Relaxed structures from a DFT study of these cases:
- tetrakis(ethylmethylamido)hafnium adsorbed on a full inhibitor layer of bis(dimethylamino)dimethylsilane (bound by SiMe2(NMe2)2 → SiC4H12N* + C2H6N*; 1.3 per nm²) on bare W(110)
- the reaction Hf(NEtMe)4 → C12H31HfN4* + H* (by C-H scission; Hf(NEtMe)4 = tetrakis(ethylmethylamido)hafnium) at a full inhibitor layer of bis(dimethylamino)dimethylsilane (bound by SiMe2(NMe2)2 → SiC4H12N* + C2H6N*; 1.3 per nm²) on bare W(110)
- the reaction Hf(NEtMe)4 → Hf(NEtMe)3* + NEtMe* (Hf(NEtMe)4 = tetrakis(ethylmethylamido)hafnium) at a full inhibitor layer of bis(dimethylamino)dimethylsilane (bound by SiMe2(NMe2)2 → SiC4H12N* + C2H6N*; 1.3 per nm²) on bare W(110)
- the reaction [C2H6N]* + Hf(NEtMe)4 → NEtMe* + [C2H6N]Hf(NEtMe)3 (Hf(NEtMe)4 = tetrakis(ethylmethylamido)hafnium) at a full inhibitor layer of bis(dimethylamino)dimethylsilane (bound by SiMe2(NMe2)2 → SiC4H12N* + C2H6N*; 1.3 per nm²) on bare W(110)
- tetrakis(ethylmethylamido)hafnium adsorbed on a full inhibitor layer of bis(dimethylamino)dimethylsilane (bound by SiMe2(NMe2)2 → SiC4H12N* + C2H6N*; 1.3 per nm²), less one molecule per cell, on bare W(110)
- the reaction Hf(NEtMe)4 → C12H31HfN4* + H* (by C-H scission; Hf(NEtMe)4 = tetrakis(ethylmethylamido)hafnium) at a full inhibitor layer of bis(dimethylamino)dimethylsilane (bound by SiMe2(NMe2)2 → SiC4H12N* + C2H6N*; 1.3 per nm²), less one molecule per cell, on bare W(110)

They can include metastable forms and reference structures, such as a clean host or a free molecule. Learned potentials proposed many of the starting structures, and made any amorphous part.

A slab (C18H50HfN6SiW84), relaxed in r2SCAN+rVV10 with the first 42 atoms held:
160
Lattice="12.9382 0 0 -5.9863 11.47 0 0 0 27.5" pbc="T T F"
W 3.862 0.273 6
W 11.586 0.819 6
W 6.373 1.365 6
W 1.159 1.912 6
W 8.883 2.458 6
W 3.669 3.004 6
W -1.545 3.55 6
W 6.179 4.096 6
W 0.965 4.643 6
W 8.69 5.189 6
W 3.476 5.735 6
W -1.738 6.281 6
W 5.986 6.827 6
W 0.772 7.374 6
W 8.497 7.92 6
W 3.283 8.466 6
W -1.931 9.012 6
W 5.793 9.558 6
W 0.579 10.104 6
W -4.635 10.651 6
W 3.09 11.197 6
W 0 0 8.235
W 7.724 0.546 8.235
W 2.51 1.092 8.235
W 10.235 1.639 8.235
W 5.021 2.185 8.235
W -0.193 2.731 8.235
W 7.531 3.277 8.235
W 2.317 3.823 8.235
W 10.042 4.37 8.235
W 4.828 4.916 8.235
W -0.386 5.462 8.235
W 7.338 6.008 8.235
W 2.124 6.554 8.235
W -3.09 7.101 8.235
W 4.635 7.647 8.235
W -0.579 8.193 8.235
W 7.145 8.739 8.235
W 1.931 9.285 8.235
W -3.283 9.832 8.235
W 4.441 10.378 8.235
W -0.772 10.924 8.235
W 3.844 0.259 10.513
W 11.582 0.797 10.485
W 6.382 1.369 10.465
W 1.155 1.901 10.478
W 8.888 2.445 10.468
W 3.654 2.992 10.461
W -1.533 3.545 10.466
W 6.192 4.115 10.456
W 0.97 4.645 10.477
W 8.685 5.183 10.481
W 3.477 5.741 10.458
W -1.736 6.279 10.457
W 5.993 6.835 10.465
W 0.773 7.381 10.462
W 8.492 7.925 10.491
W 3.296 8.476 10.473
W -1.938 9.026 10.474
W 5.792 9.558 10.48
W 0.559 10.111 10.46
W -4.63 10.662 10.509
W 3.08 11.191 10.485
W 10.274 1.645 12.624
W 5.063 2.212 12.568
W -0.174 2.72 12.631
W 2.305 3.853 12.609
W 10.116 4.375 12.599
W 4.804 4.923 12.567
W -0.36 5.474 12.626
W 2.11 6.593 12.631
W -3.064 7.057 12.602
W 4.614 7.623 12.615
W -0.594 8.218 12.596
W 7.123 8.7 12.625
W 1.869 9.313 12.635
W -0.003 0.004 12.654
W 7.731 0.556 12.656
W 7.51 3.286 12.714
W 7.393 5.967 12.728
W -0.813 10.927 12.673
W 2.466 1.088 12.839
W -3.321 9.798 12.83
W 4.439 10.351 12.79
H 8.551 1.919 13.718
C 4.457 1.203 14.43
N 7.545 4.607 14.49
H 5.154 2.048 14.712
H 7.52 8.125 14.746
H 3.448 3.561 14.842
H 9.693 4.628 14.76
H 4.895 0.318 14.931
N 3.096 1.502 14.89
H 5.462 4.608 14.93
H -2.958 7.108 14.897
Si 2.315 10.326 14.942
N -3.562 9.147 15.02
H -1.637 8.298 15.089
N 4.152 10.271 15.06
H 4.147 8.159 15.221
H 10.436 0.875 15.318
C 8.749 4.518 15.325
C 6.428 4.559 15.445
C -2.657 8.067 15.387
C 2.957 2.826 15.515
H 1.899 3.085 15.521
C 8.024 8.822 15.485
H 7.407 9.744 15.461
H 0.112 2.099 15.626
H 5.689 8.938 15.557
H 8.311 1.293 15.745
C 4.619 9.028 15.691
Hf -3.758 11.232 15.727
H 5.845 11.34 15.684
H 2.101 7.93 15.763
C 4.759 11.399 15.767
H 6.733 0.553 15.925
H 8.786 3.558 15.854
C 7.804 0.367 16.001
H 6.449 3.63 16.031
H 0.621 8.824 15.963
H -1.01 10.05 15.972
H 8.78 5.323 16.072
H 6.478 5.41 16.138
C 1.702 8.901 16.054
H -2.661 7.851 16.462
C 0.059 1.823 16.684
H 8.175 7.103 16.808
H 4.38 9.017 16.764
H 4.469 11.397 16.827
N 0.759 0.566 16.921
H 11.932 1.753 16.931
H 4.56 2.531 16.949
C 3.547 2.94 16.91
C 7.9 8.156 16.854
H 8.025 0.124 17.048
C -1.173 10.226 17.038
H 1.95 9.099 17.106
H 3.592 3.992 17.202
H 6.869 8.217 17.202
H 0.472 2.649 17.278
N -2.427 10.916 17.266
H -0.324 10.819 17.403
H -1.118 9.247 17.533
H 2.939 2.404 17.639
H -4.398 8.643 17.592
H 6.273 10.82 17.893
C -5.712 11.33 18.106
H -4.996 10.54 18.349
C -2.468 11.432 18.626
H 2.636 0.587 18.734
H 4.389 0.62 18.792
H -0.749 1.436 19.211
C 0.069 0.728 19.347
H 0.964 1.3 19.599
H -3.304 9.662 19.574
H -1.548 9.777 19.716
C -2.472 10.357 19.712
H 12.758 0.094 20.2
H -2.575 10.819 20.696

A slab (C18H50HfN6SiW84), relaxed in r2SCAN+rVV10 with the first 42 atoms held:
160
Lattice="12.9382 0 0 -5.9863 11.47 0 0 0 27.5" pbc="T T F"
W 3.862 0.273 6
W 11.586 0.819 6
W 6.373 1.365 6
W 1.159 1.912 6
W 8.883 2.458 6
W 3.669 3.004 6
W -1.545 3.55 6
W 6.179 4.096 6
W 0.965 4.643 6
W 8.69 5.189 6
W 3.476 5.735 6
W -1.738 6.281 6
W 5.986 6.827 6
W 0.772 7.374 6
W 8.497 7.92 6
W 3.283 8.466 6
W -1.931 9.012 6
W 5.793 9.558 6
W 0.579 10.104 6
W -4.635 10.651 6
W 3.09 11.197 6
W 0 0 8.235
W 7.724 0.546 8.235
W 2.51 1.092 8.235
W 10.235 1.639 8.235
W 5.021 2.185 8.235
W -0.193 2.731 8.235
W 7.531 3.277 8.235
W 2.317 3.823 8.235
W 10.042 4.37 8.235
W 4.828 4.916 8.235
W -0.386 5.462 8.235
W 7.338 6.008 8.235
W 2.124 6.554 8.235
W -3.09 7.101 8.235
W 4.635 7.647 8.235
W -0.579 8.193 8.235
W 7.145 8.739 8.235
W 1.931 9.285 8.235
W -3.283 9.832 8.235
W 4.441 10.378 8.235
W -0.772 10.924 8.235
W 3.842 0.261 10.513
W 11.579 0.793 10.486
W 6.385 1.368 10.467
W 1.156 1.902 10.478
W 8.886 2.437 10.472
W 3.655 2.993 10.46
W -1.535 3.545 10.469
W 6.195 4.111 10.46
W 0.969 4.645 10.476
W 8.689 5.182 10.476
W 3.479 5.741 10.457
W -1.736 6.28 10.458
W 5.994 6.833 10.465
W 0.77 7.378 10.462
W 8.495 7.925 10.489
W 3.297 8.473 10.466
W -1.938 9.028 10.476
W 5.793 9.556 10.476
W 0.556 10.123 10.46
W -4.63 10.663 10.513
W 3.081 11.189 10.483
W 10.249 1.619 12.616
W 5.053 2.229 12.561
W -0.158 2.72 12.649
W 2.297 3.859 12.607
W 10.102 4.365 12.613
W 4.797 4.937 12.571
W -0.354 5.485 12.623
W 2.112 6.597 12.643
W -3.059 7.049 12.594
W 4.612 7.629 12.609
W -0.593 8.218 12.607
W 7.119 8.691 12.624
W 1.877 9.281 12.61
W 7.723 0.585 12.7
W 7.505 3.3 12.693
W 7.393 5.971 12.719
W -0.822 10.919 12.662
W 6.948 11.459 12.653
W 2.472 1.099 12.836
W -3.32 9.795 12.84
W 4.437 10.371 12.779
H 11.065 2.952 13.708
C 4.405 1.208 14.41
N 7.503 4.604 14.488
H 7.551 1.426 14.709
H 5.101 2.068 14.666
H 3.438 3.569 14.84
H 9.632 4.719 14.798
H 7.543 8.12 14.762
Si 2.307 10.317 14.84
H 4.855 0.334 14.916
N 3.058 1.517 14.895
H 5.409 4.612 14.895
H -2.885 7.158 15.018
N -3.557 9.176 15.037
N 4.133 10.331 15.038
H -1.608 8.389 15.134
H 10.361 0.946 15.246
C 8.693 4.53 15.347
H 4.141 8.227 15.269
C 7.687 0.568 15.421
C 6.37 4.565 15.422
C 2.937 2.844 15.515
H 1.884 3.121 15.52
C -2.616 8.142 15.461
C 8.034 8.825 15.499
H 7.397 9.735 15.462
H 0.117 2.154 15.617
H 5.68 9.023 15.574
C 10.685 0.017 15.725
C 4.61 9.113 15.71
Hf -3.822 11.259 15.722
H 5.787 11.449 15.668
H 8.766 3.547 15.832
H 6.715 0.426 15.894
H 6.376 3.64 16.017
H -1.059 10.16 16.036
H 8.666 5.3 16.13
H 6.41 5.421 16.11
H 0.626 9.04 16.124
H 8.381 0.966 16.165
H 2.146 8.192 16.162
C 1.698 9.182 16.235
H -2.605 8.001 16.548
C 0.024 1.865 16.67
H 10.373 0.034 16.78
H 8.234 7.132 16.847
H 4.373 9.14 16.782
N 0.677 0.583 16.904
H 11.888 1.829 16.881
C 3.528 2.951 16.91
C 7.911 8.172 16.873
H 4.529 2.513 16.952
C -1.222 10.388 17.092
H 3.603 4.003 17.196
H 6.869 8.19 17.195
H 1.898 9.6 17.229
H 0.445 2.668 17.288
N -2.52 10.988 17.301
H -0.416 11.067 17.41
H 2.906 2.437 17.642
H -4.427 8.694 17.62
H -1.079 9.448 17.642
H 6.16 10.832 17.823
C -5.835 11.343 18.07
H -5.127 10.554 18.335
C 3.372 0.022 18.663
H 2.472 0.626 18.748
H 4.221 0.699 18.861
H 12.032 1.451 19.142
C -0.101 0.735 19.306
H 0.787 1.296 19.605
H -3.453 9.712 19.588
C -2.627 10.41 19.741
H -1.7 9.835 19.756
H 12.545 0.095 20.142
H -2.748 10.865 20.727

A slab (C6H18N2SiW84), relaxed in r2SCAN+rVV10 with the first 42 atoms held:
111
Lattice="12.9382 0 0 -5.9863 11.47 0 0 0 25" pbc="T T F"
W 3.862 0.273 6
W 11.586 0.819 6
W 6.373 1.365 6
W 1.159 1.912 6
W 8.883 2.458 6
W 3.669 3.004 6
W -1.545 3.55 6
W 6.179 4.096 6
W 0.965 4.643 6
W 8.69 5.189 6
W 3.476 5.735 6
W -1.738 6.281 6
W 5.986 6.827 6
W 0.772 7.374 6
W 8.497 7.92 6
W 3.283 8.466 6
W -1.931 9.012 6
W 5.793 9.558 6
W 0.579 10.104 6
W -4.635 10.651 6
W 3.09 11.197 6
W 0 0 8.235
W 7.724 0.546 8.235
W 2.51 1.092 8.235
W 10.235 1.639 8.235
W 5.021 2.185 8.235
W -0.193 2.731 8.235
W 7.531 3.277 8.235
W 2.317 3.823 8.235
W 10.042 4.37 8.235
W 4.828 4.916 8.235
W -0.386 5.462 8.235
W 7.338 6.008 8.235
W 2.124 6.554 8.235
W -3.09 7.101 8.235
W 4.635 7.647 8.235
W -0.579 8.193 8.235
W 7.145 8.739 8.235
W 1.931 9.285 8.235
W -3.283 9.832 8.235
W 4.441 10.378 8.235
W -0.772 10.924 8.235
W 3.858 0.27 10.471
W 11.576 0.802 10.48
W 6.381 1.372 10.482
W 1.156 1.913 10.469
W 8.88 2.442 10.476
W 3.669 2.998 10.465
W -1.541 3.552 10.464
W 6.187 4.104 10.48
W 0.967 4.643 10.475
W 8.686 5.183 10.481
W 3.474 5.733 10.466
W -1.736 6.285 10.463
W 5.99 6.834 10.468
W 0.777 7.377 10.466
W 8.489 7.911 10.48
W 3.297 8.476 10.472
W -1.931 9.013 10.468
W 5.793 9.557 10.468
W 0.576 10.118 10.47
W -4.638 10.649 10.473
W 3.081 11.192 10.487
W 2.51 1.1 12.637
W 10.251 1.652 12.599
W 4.99 2.189 12.62
W -0.176 2.719 12.633
W 2.298 3.816 12.641
W 10.085 4.375 12.602
W 4.785 4.913 12.595
W -0.369 5.469 12.632
W 2.116 6.57 12.633
W -3.075 7.096 12.632
W 4.639 7.645 12.606
W -0.582 8.196 12.632
W 7.154 8.713 12.633
W 1.92 9.282 12.645
W -3.292 9.821 12.635
W -0.789 10.923 12.616
W -5.969 11.464 12.614
W 7.717 0.586 12.74
W 7.486 3.307 12.699
W 7.381 6.002 12.725
W 4.46 10.385 12.787
N 7.441 4.638 14.465
H 7.573 1.455 14.737
H 5.32 4.599 14.829
H 9.567 4.686 14.815
Si 2.516 10.402 14.863
N 4.355 10.5 15.055
H 10.498 1.142 15.235
C 7.778 0.603 15.438
C 6.279 4.602 15.37
C 8.609 4.665 15.361
H 4.51 8.403 15.351
H 11.984 0.251 15.569
H 6.014 9.311 15.585
C 10.897 0.233 15.695
C 4.933 9.329 15.748
H 6.818 0.39 15.91
H 6.282 3.688 15.98
H 8.615 3.78 16.01
H 6.283 5.476 16.032
H 8.608 5.568 15.985
H 2.25 8.222 16.101
H 8.457 1.046 16.172
H 0.815 9.238 16.198
C 1.907 9.248 16.231
H 10.66 0.242 16.768
H 4.724 9.38 16.823
H 2.222 9.614 17.215
